Relaxed surfaces of Pt6AsTe3 (R3m)

Miller indices refer to the conventional cell with roughly a = 3.9 Å, c = 47.8 Å. A slab's termination, or an adsorbate's site, needn't be the most stable one. Unless it was free, the lattice is the bulk crystal's, which may come from another functional.

A (0001) slab (1 As, 6 Pt and 3 Te atoms), relaxed in r2SCAN with the first 4 atoms held:
10
Lattice="3.8574 0 0 -1.9287 3.3406 0 0 0 27.1414" pbc="T T F"
Te 0 0 11.517
Pt 1.929 1.114 12.976
Pt 0 2.227 14.516
As 0 0 15.769
Te 0 0 7.114
Pt 0 2.227 8.446
Pt 1.929 1.114 9.977
Pt 0 2.227 17.198
Pt 1.929 1.114 18.707
Te 0 0 20.004
